Relaxed point defects in MoSi (P4/nmm)

Each is one defect in a periodic cell, named by the atoms that it adds and removes. Nearby atoms may have rearranged, and its site needn't be the most stable one. Unless it was free, the lattice is the bulk crystal's, which may come from another functional.

Fe in place of one Mo atom (FeMo31Si32), relaxed in PBEsol:
64
Lattice="6.3267 6.3267 -5.5057 6.3267 -6.3267 -5.5057 -6.3267 -6.3267 -5.5057" pbc="T T T"
Si 5.577 -3.989 -14.475
Si 3.957 -5.534 -13.076
Mo 2.377 -7.117 -11.824
Mo 5.541 -3.953 -11.83
Mo 2.377 -3.95 -11.824
Mo 0.795 -8.717 -10.206
Mo 0.795 -5.534 -10.204
Mo 3.961 -5.534 -10.2
Mo 3.955 -2.367 -10.195
Mo 7.121 -2.373 -10.2
Mo 0.795 -2.35 -10.206
Mo 3.938 0.793 -10.206
Mo 7.121 0.793 -10.204
Mo 10.305 0.793 -10.206
Fe 0.795 0.793 -10.001
Si -0.785 -7.119 -8.954
Si 2.374 -7.119 -8.954
Si 5.54 -3.952 -8.951
Si -0.785 -3.948 -8.954
Si 2.374 -3.949 -8.954
Si -0.749 -0.751 -8.97
Si 2.339 -0.751 -8.97
Si 5.536 -0.787 -8.954
Si 8.707 -0.787 -8.954
Si 2.339 2.337 -8.97
Si -2.372 -8.693 -7.566
Si 0.795 -8.696 -7.57
Si -2.375 -5.534 -7.564
Si 0.795 -5.534 -7.567
Si 3.965 -5.534 -7.564
Si -2.372 -2.374 -7.566
Si 0.795 -2.371 -7.57
Si 3.962 -2.374 -7.566
Si 7.122 -2.377 -7.564
Si 0.795 0.793 -7.556
Si 3.959 0.793 -7.57
Si 7.121 0.793 -7.567
Mo -3.966 -7.099 -6.307
Mo -0.789 -7.116 -6.318
Mo 2.378 -7.116 -6.319
Mo -3.966 -3.968 -6.307
Mo -0.789 -3.951 -6.318
Mo 2.378 -3.951 -6.319
Mo 5.556 -3.968 -6.307
Mo -0.786 -0.787 -6.325
Mo 2.375 -0.787 -6.325
Mo 5.539 -0.791 -6.318
Mo 2.375 2.373 -6.325
Mo 5.539 2.377 -6.319
Mo -2.372 -2.374 -4.689
Mo 0.795 -2.368 -4.694
Mo 3.961 -2.373 -4.689
Mo 0.795 0.793 -4.695
Mo 3.956 0.793 -4.694
Mo 3.961 3.959 -4.689
Si -0.79 -3.954 -3.449
Si 2.38 -3.954 -3.449
Si -0.787 -0.788 -3.445
Si 2.376 -0.788 -3.445
Si 2.376 2.374 -3.445
Si -2.365 -2.367 -2.06
Si 0.795 -2.364 -2.058
Si 0.795 0.793 -2.058
Mo -0.771 -0.773 -0.801

Fe in place of one Si atom (FeMo32Si31, net moment 3.2 μB), relaxed in PBEsol:
64
Lattice="6.3267 6.3267 -5.5057 6.3267 -6.3267 -5.5057 -6.3267 -6.3267 -5.5057" pbc="T T T"
Si 5.562 -3.98 -14.433
Si 3.958 -5.536 -13.066
Si 7.117 -2.377 -13.066
Mo 2.367 -7.12 -11.824
Mo 2.367 -3.951 -11.824
Mo 5.518 -3.937 -11.813
Mo 0.791 -8.696 -10.194
Mo 0.791 -5.536 -10.198
Mo 3.948 -5.536 -10.208
Mo 0.791 -2.376 -10.194
Mo 3.948 -2.366 -10.2
Mo 7.117 -2.366 -10.208
Mo 0.791 0.791 -10.239
Mo 3.958 0.791 -10.194
Mo 7.117 0.791 -10.198
Mo 10.277 0.791 -10.194
Si -0.79 -7.119 -8.951
Si 2.372 -7.119 -8.951
Si -0.79 -3.953 -8.951
Si 2.372 -3.953 -8.951
Si 5.541 -3.959 -8.962
Si 5.535 -0.79 -8.951
Si 8.7 -0.79 -8.951
Si -0.765 -0.765 -8.927
Si 2.346 -0.765 -8.927
Si 2.346 2.346 -8.927
Si -2.372 -8.7 -7.574
Si -2.373 -5.536 -7.571
Si 0.791 -5.536 -7.567
Si 3.955 -5.536 -7.571
Si -2.372 -2.372 -7.574
Si 0.791 -2.368 -7.561
Si 3.953 -2.372 -7.574
Si 7.117 -2.373 -7.571
Fe 0.791 0.791 -7.571
Si 3.95 0.791 -7.561
Si 7.117 0.791 -7.567
Mo -3.954 -7.118 -6.316
Mo -0.794 -7.112 -6.318
Mo 2.375 -7.112 -6.318
Mo -3.954 -3.954 -6.316
Mo -0.794 -3.96 -6.318
Mo 2.375 -3.96 -6.318
Mo 5.536 -3.954 -6.316
Mo -0.808 -0.808 -6.307
Mo 2.39 -0.808 -6.307
Mo 5.541 -0.794 -6.318
Mo 2.39 2.39 -6.307
Mo 5.541 2.375 -6.318
Mo -2.379 -2.379 -4.694
Mo 0.791 -2.379 -4.702
Mo 3.961 -2.379 -4.694
Mo 0.791 0.791 -4.705
Mo 3.961 0.791 -4.702
Mo 3.961 3.961 -4.694
Si -0.786 -0.786 -3.457
Si 2.368 -0.786 -3.457
Si 2.368 2.368 -3.457
Si -0.792 -3.955 -3.445
Si 2.374 -3.955 -3.445
Si -2.373 -2.373 -2.069
Si 0.791 -2.372 -2.066
Si 0.791 0.791 -2.063
Mo -0.791 -0.791 -0.81
